Relaxed crystal structures

Ca5Pd2Bi (I4/mcm), relaxed in LDA:
{"group": "I4/mcm", "cell": {"a": 7.705, "c": 14.216}, "sites": [["Ca", "4c", 0, 0, 0], ["Ca", "16l", 0.1674, 0.6674, 0.1339], ["Bi", "4a", 0, 0, 0.25], ["Pd", "8h", 0.3744, 0.8744, 0]]}

Ca5Pd2Pb (I4/mcm), relaxed in r2SCAN:
{"group": "I4/mcm", "cell": {"a": 7.902, "c": 14.543}, "sites": [["Ca", "4c", 0, 0, 0], ["Ca", "16l", 0.1697, 0.6697, 0.1349], ["Pb", "4a", 0, 0, 0.25], ["Pd", "8h", 0.3762, 0.8762, 0]]}

Ca5Pd2Tl (I4/mcm), relaxed in r2SCAN:
{"group": "I4/mcm", "cell": {"a": 7.885, "c": 14.451}, "sites": [["Ca", "4c", 0, 0, 0], ["Ca", "16l", 0.1696, 0.6696, 0.1367], ["Tl", "4a", 0, 0, 0.25], ["Pd", "8h", 0.3759, 0.8759, 0]]}

Ca5Pd2Ge (I4/mcm), relaxed in r2SCAN:
{"group": "I4/mcm", "cell": {"a": 7.72, "c": 14.221}, "sites": [["Ca", "4c", 0, 0, 0], ["Ca", "16l", 0.1723, 0.6723, 0.142], ["Ge", "4a", 0, 0, 0.25], ["Pd", "8h", 0.3766, 0.8766, 0]]}

Sr2Ca3Pd2Pb (I-42m), relaxed in r2SCAN:
{"group": "I-42m", "cell": {"a": 8.079, "c": 15.021}, "sites": [["Sr", "8i", 0.173, 0.173, 0.1146], ["Ca", "8i", 0.1687, 0.1687, 0.3832], ["Ca", "4d", 0, 0.5, 0.25], ["Pb", "4c", 0, 0.5, 0], ["Pd", "8i", 0.3777, 0.3777, 0.2483]]}

Ca5Pd2Si (I4/mcm), relaxed in r2SCAN:
{"group": "I4/mcm", "cell": {"a": 7.708, "c": 14.19}, "sites": [["Ca", "4c", 0, 0, 0], ["Ca", "16l", 0.1727, 0.6727, 0.1425], ["Si", "4a", 0, 0, 0.25], ["Pd", "8h", 0.3765, 0.8765, 0]]}

Ca5Pd2Sn (I4/mcm), relaxed in r2SCAN:
{"group": "I4/mcm", "cell": {"a": 7.874, "c": 14.469}, "sites": [["Ca", "4c", 0, 0, 0], ["Ca", "16l", 0.1705, 0.6705, 0.1362], ["Sn", "4a", 0, 0, 0.25], ["Pd", "8h", 0.3766, 0.8766, 0]]}

Ca5Pd2Ge (Ima2), relaxed in r2SCAN:
{"group": "Ima2", "cell": {"a": 14.147, "b": 7.809, "c": 7.758}, "sites": [["Ca", "4b", 0.25, -0.0028, 0], ["Ca", "8c", 0.3935, 0.173, 0.6682], ["Ca", "8c", 0.389, 0.8324, 0.3287], ["Pd", "4a", 0, 0, -0.0013], ["Pd", "4b", 0.25, 0.611, 0.119], ["Ge", "4b", 0.25, 0.37, 0.8776]]}

Ca5Pd2Ge (Fmmm), relaxed in r2SCAN:
{"group": "Fmmm", "cell": {"a": 10.711, "b": 11.003, "c": 14.54}, "sites": [["Ca", "8e", 0.25, 0.25, 0], ["Ca", "16n", 0.327, 0, 0.1429], ["Ca", "16m", 0, 0.1737, 0.1425], ["Pd", "8f", 0.25, 0.25, 0.25], ["Pd", "8h", 0, 0.3787, 0], ["Ge", "8g", 0.121, 0, 0]]}

Ca5Pd2Ge (Cmcm), relaxed in r2SCAN:
{"group": "Cmcm", "cell": {"a": 14.86, "b": 8.698, "c": 6.614}, "sites": [["Ca", "8e", 0.3361, 0, 0], ["Ca", "4c", 0, 0.2634, 0.25], ["Ca", "8g", 0.132, 0.8705, 0.25], ["Ge", "4c", 0, 0.618, 0.25], ["Pd", "8g", 0.3026, 0.6958, 0.25]]}
